Relaxed crystal structures

Na2TlCl5 (Cmcm), relaxed in HSEsol:
{"group": "Cmcm", "cell": {"a": 5.406, "b": 13.47, "c": 12.776}, "sites": [["Na", "8f", 0, 0.1543, 0.0732], ["Tl", "4c", 0, 0.817, 0.25], ["Cl", "4c", 0, 0.2822, 0.25], ["Cl", "8f", 0, 0.0529, 0.6123], ["Cl", "8f", 0, 0.31, 0.6012]]}

RbTlHg2Cl6 (P4/mmm), relaxed in HSEsol:
{"group": "P4/mmm", "cell": {"a": 5.832, "c": 7.927}, "sites": [["Hg", "2f", 0, 0.5, 0], ["Cl", "1a", 0, 0, 0], ["Cl", "1c", 0.5, 0.5, 0], ["Cl", "4i", 0, 0.5, 0.3002], ["Tl", "1b", 0, 0, 0.5], ["Rb", "1d", 0.5, 0.5, 0.5]]}

TlAu2ScCl6 (C2/m), relaxed in HSEsol:
{"group": "C2/m", "cell": {"a": 10.775, "b": 9.049, "c": 6.984, "beta": 110.31}, "sites": [["Sc", "2a", 0, 0, 0], ["Tl", "2b", 0, 0.5, 0], ["Au", "4h", 0, 0.1819, 0.5], ["Cl", "8j", 0.1031, 0.1971, 0.266], ["Cl", "4i", 0.7991, 0, 0.0726]]}

TlLuAu2Br6 (P1), relaxed in HSEsol:
{"group": "P1", "cell": {"a": 7.669, "b": 7.785, "c": 7.025, "alpha": 78.92, "beta": 86.94, "gamma": 121.22}, "sites": [["Lu", "1a", 0, 0, 0], ["Tl", "1a", 0.7538, 0.355, 0.2883], ["Au", "1a", 0.2554, 0.0428, 0.4738], ["Au", "1a", 0.7326, 0.938, 0.5452], ["Br", "1a", 0.1353, 0.3324, 0.1444], ["Br", "1a", 0.8604, 0.6587, 0.8666], ["Br", "1a", 0.6498, 0.7486, 0.2963], ["Br", "1a", 0.3457, 0.2496, 0.7088], ["Br", "1a", 0.2031, 0.8497, 0.2297], ["Br", "1a", 0.7797, 0.1326, 0.7866]]}

Tl2Hg4AlCl9 (P1), relaxed in HSEsol:
{"group": "P1", "cell": {"a": 6.217, "b": 6.277, "c": 15.324, "alpha": 83.46, "beta": 85.14, "gamma": 119.62}, "sites": [["Tl", "1a", 0.536, 0.072, 0], ["Tl", "1a", 0.3414, 1.0182, 0.4319], ["Al", "1a", 0.0043, 0.3236, 0.553], ["Hg", "1a", 0.0883, 0.3168, 0.2124], ["Hg", "1a", 0.8631, 0.853, 0.2026], ["Hg", "1a", 0.2493, 0.4077, 0.8138], ["Hg", "1a", 1.0118, 0.9367, 0.8221], ["Cl", "1a", -0.099, -0.1171, 0.023], ["Cl", "1a", 0.3187, 0.7651, 0.1958], ["Cl", "1a", 0.6347, 0.4026, 0.2449], ["Cl", "1a", 0.4615, 0.8375, 0.8316], ["Cl", "1a", 0.7943, 0.4979, 0.8234], ["Cl", "1a", 0.1629, 0.412, 0.4131], ["Cl", "1a", 0.6607, 0.324, 0.5605], ["Cl", "1a", 0.2671, 0.6161, 0.612], ["Cl", "1a", 0.9582, 0.9714, 0.6019]]}

Tl2Hg4AlCl9 (P-1), relaxed in HSEsol:
{"group": "P-1", "cell": {"a": 6.287, "b": 10.769, "c": 15.515, "alpha": 85.43, "beta": 81.1, "gamma": 89.69}, "sites": [["Tl", "2i", 0.2475, 0.8349, 0.5085], ["Tl", "2i", 0.3747, 0.7915, 0.1051], ["Al", "2i", 0.9178, 0.7364, 0.9628], ["Hg", "2i", 0.8175, 0.8608, 0.3303], ["Hg", "2i", 0.8223, 0.625, 0.3249], ["Hg", "2i", 0.334, 0.1344, 0.2842], ["Hg", "2i", 0.3335, 0.371, 0.2657], ["Cl", "2i", 0.7438, 0.8885, 0.5165], ["Cl", "2i", 0.829, 0.0829, 0.3056], ["Cl", "2i", 0.8249, 0.4053, 0.3312], ["Cl", "2i", 0.3387, 0.9102, 0.2898], ["Cl", "2i", 0.345, 0.5924, 0.2691], ["Cl", "2i", 0.878, 0.7247, 0.1047], ["Cl", "2i", 0.2513, 0.7503, 0.9148], ["Cl", "2i", 0.7502, 0.9023, 0.9269], ["Cl", "2i", 0.7685, 0.5778, 0.9242]]}

Tl2Hg4AlCl9 (P1), relaxed in HSEsol:
{"group": "P1", "cell": {"a": 6.339, "b": 10.119, "c": 9.884, "alpha": 58.24, "beta": 72.26, "gamma": 91.24}, "sites": [["Tl", "1a", 0.363, 0.089, 0], ["Tl", "1a", 0.8446, 0.7114, 1.0153], ["Al", "1a", -0.0916, 0.3374, 0.9951], ["Hg", "1a", 0.1094, 0.2906, 0.5073], ["Hg", "1a", 0.1682, 0.5842, 0.3997], ["Hg", "1a", 0.5607, -0.0333, 0.6248], ["Hg", "1a", 0.6143, 0.7937, 0.5057], ["Cl", "1a", 0.3712, 0.7896, 0.0035], ["Cl", "1a", 0.0604, 0.0107, 0.63], ["Cl", "1a", 0.1805, 0.8247, 0.3907], ["Cl", "1a", 0.5695, 0.2054, 0.6226], ["Cl", "1a", 0.6847, 0.6426, 0.3803], ["Cl", "1a", 0.9591, 0.3445, 0.1946], ["Cl", "1a", 0.2163, 0.445, 0.7766], ["Cl", "1a", 0.8171, 0.0919, 1.0787], ["Cl", "1a", 0.6465, 0.457, 0.9345]]}

Tl2Hg4AlCl9 (P1), relaxed in HSEsol:
{"group": "P1", "cell": {"a": 6.407, "b": 9.712, "c": 10.613, "alpha": 57.77, "beta": 68.56, "gamma": 93.38}, "sites": [["Tl", "1a", 0.006, 0.445, 0.988], ["Tl", "1a", 0.4623, 0.0248, 0.0551], ["Al", "1a", 0.6131, 0.723, -0.0765], ["Hg", "1a", 0.1687, 0.2844, 0.6318], ["Hg", "1a", 0.5792, 0.2688, 0.5004], ["Hg", "1a", 0.7842, 0.9511, 0.3691], ["Hg", "1a", 1.0374, 0.7842, 0.4908], ["Cl", "1a", 0.0562, 0.1372, 0.0003], ["Cl", "1a", 0.7847, 0.3202, 0.7], ["Cl", "1a", 0.966, 0.2757, 0.352], ["Cl", "1a", 0.5094, 1.1013, 0.3077], ["Cl", "1a", 0.2928, 0.6332, 0.5818], ["Cl", "1a", 0.5971, 0.6411, 0.158], ["Cl", "1a", 0.9625, 0.891, 0.7261], ["Cl", "1a", 0.5473, 0.5122, -0.0891], ["Cl", "1a", 0.3614, 0.8531, 0.8849]]}

Tl2Hg4AlBr4Cl5 (P1), relaxed in HSEsol:
{"group": "P1", "cell": {"a": 6.443, "b": 10.239, "c": 10.783, "alpha": 56.08, "beta": 68.72, "gamma": 91.22}, "sites": [["Tl", "1a", 0.006, 0.445, 0.988], ["Tl", "1a", 0.4703, 0.0217, 0.0685], ["Al", "1a", 0.6383, 0.7456, 0.9212], ["Hg", "1a", 0.1715, 0.3042, 0.6333], ["Hg", "1a", 0.5772, 0.2807, 0.5086], ["Hg", "1a", 0.7996, 0.9725, 0.3733], ["Hg", "1a", 0.0581, 0.8057, 0.4933], ["Cl", "1a", 0.0808, 0.1498, 0.0107], ["Br", "1a", 0.775, 0.3474, 0.7149], ["Br", "1a", 0.9838, 0.2867, 0.3617], ["Br", "1a", 0.5071, 0.1269, 0.307], ["Br", "1a", 0.338, 0.6469, 0.5729], ["Cl", "1a", 0.5992, 0.6522, 0.1636], ["Cl", "1a", 0.9955, 0.8758, 0.7436], ["Cl", "1a", 0.5458, 0.5512, 0.9103], ["Cl", "1a", 0.4274, 0.9073, 0.858]]}

Tl2Hg4AlBr3Cl6 (P1), relaxed in HSEsol:
{"group": "P1", "cell": {"a": 6.457, "b": 10.093, "c": 10.768, "alpha": 56.12, "beta": 68.67, "gamma": 91.65}, "sites": [["Tl", "1a", 0.006, 0.445, 0.988], ["Tl", "1a", 0.464, 0.0189, 0.0724], ["Al", "1a", 0.6284, 0.7399, 0.9277], ["Hg", "1a", 0.1727, 0.3025, 0.6379], ["Hg", "1a", 0.5774, 0.2792, 0.5122], ["Hg", "1a", 0.7937, 0.9614, 0.3815], ["Hg", "1a", 0.0483, 0.7919, 0.5027], ["Cl", "1a", 0.0737, 0.1436, 0.0151], ["Br", "1a", 0.7776, 0.348, 0.7146], ["Br", "1a", 0.9817, 0.2843, 0.3632], ["Br", "1a", 0.5025, 0.1162, 0.3163], ["Cl", "1a", 0.3104, 0.6416, 0.5864], ["Cl", "1a", 0.5915, 0.649, 0.1691], ["Cl", "1a", 0.9846, 0.8766, 0.7464], ["Cl", "1a", 0.5385, 0.5397, 0.9194], ["Cl", "1a", 0.4125, 0.8982, 0.8661]]}

Tl2Hg4AlBr3Cl6 (P-1), relaxed in HSEsol:
{"group": "P-1", "cell": {"a": 6.384, "b": 11.008, "c": 15.499, "alpha": 87.45, "beta": 80.97, "gamma": 89.37}, "sites": [["Tl", "2i", 0.2513, 0.8429, 0.4998], ["Tl", "2i", 0.3828, 0.7907, 0.0997], ["Al", "2i", 0.9162, 0.7495, 0.9639], ["Hg", "2i", 0.8175, 0.8557, 0.3292], ["Hg", "2i", 0.8213, 0.6233, 0.328], ["Hg", "2i", 0.3352, 0.1298, 0.2842], ["Hg", "2i", 0.3345, 0.3617, 0.266], ["Cl", "2i", 0.7432, 0.8886, 0.5176], ["Br", "2i", 0.8307, 0.0821, 0.3009], ["Br", "2i", 0.8232, 0.3972, 0.3392], ["Cl", "2i", 0.3413, 0.9093, 0.2858], ["Br", "2i", 0.3475, 0.5904, 0.2688], ["Cl", "2i", 0.8883, 0.7422, 0.1054], ["Cl", "2i", 0.2433, 0.7556, 0.9121], ["Cl", "2i", 0.749, 0.9108, 0.9305], ["Cl", "2i", 0.7591, 0.5953, 0.9272]]}

Tl2Hg4AlBr3Cl6 (P1), relaxed in HSEsol:
{"group": "P1", "cell": {"a": 6.42, "b": 9.955, "c": 10.862, "alpha": 56.32, "beta": 68.97, "gamma": 92.86}, "sites": [["Tl", "1a", 0.004, 0.452, 0.988], ["Tl", "1a", 0.4909, 0.0202, 0.0721], ["Al", "1a", 0.633, 0.7419, 0.922], ["Hg", "1a", 0.1671, 0.3029, 0.6281], ["Hg", "1a", 0.5739, 0.2819, 0.5033], ["Hg", "1a", 0.7845, 0.9586, 0.3815], ["Hg", "1a", 0.0414, 0.7931, 0.5007], ["Br", "1a", 0.0554, 0.1333, 0.0074], ["Br", "1a", 0.7716, 0.3498, 0.7025], ["Br", "1a", 0.9807, 0.2884, 0.3555], ["Cl", "1a", 0.5127, 0.1096, 0.3129], ["Cl", "1a", 0.3061, 0.6462, 0.5836], ["Cl", "1a", 0.6134, 0.6547, 0.1561], ["Cl", "1a", 0.9892, 0.8895, 0.7328], ["Cl", "1a", 0.5408, 0.5332, 0.9196], ["Cl", "1a", 0.4055, 0.891, 0.872]]}

Tl2Hg4GaCl9 (P-1), relaxed in HSEsol:
{"group": "P-1", "cell": {"a": 6.288, "b": 10.776, "c": 15.51, "alpha": 85.3, "beta": 81.16, "gamma": 89.69}, "sites": [["Tl", "2i", 0.2474, 0.8349, 0.5091], ["Tl", "2i", 0.3773, 0.7937, 0.1057], ["Ga", "2i", 0.9203, 0.7359, 0.9625], ["Hg", "2i", 0.8175, 0.8606, 0.3302], ["Hg", "2i", 0.8225, 0.625, 0.3242], ["Hg", "2i", 0.3334, 0.1345, 0.2843], ["Hg", "2i", 0.3331, 0.3711, 0.2654], ["Cl", "2i", 0.7442, 0.8885, 0.5162], ["Cl", "2i", 0.8289, 0.0828, 0.3051], ["Cl", "2i", 0.8253, 0.4054, 0.3303], ["Cl", "2i", 0.3381, 0.9104, 0.2906], ["Cl", "2i", 0.3452, 0.5924, 0.2687], ["Cl", "2i", 0.8787, 0.7259, 0.1072], ["Cl", "2i", 0.259, 0.7502, 0.9145], ["Cl", "2i", 0.7497, 0.9048, 0.926], ["Cl", "2i", 0.768, 0.5748, 0.9242]]}
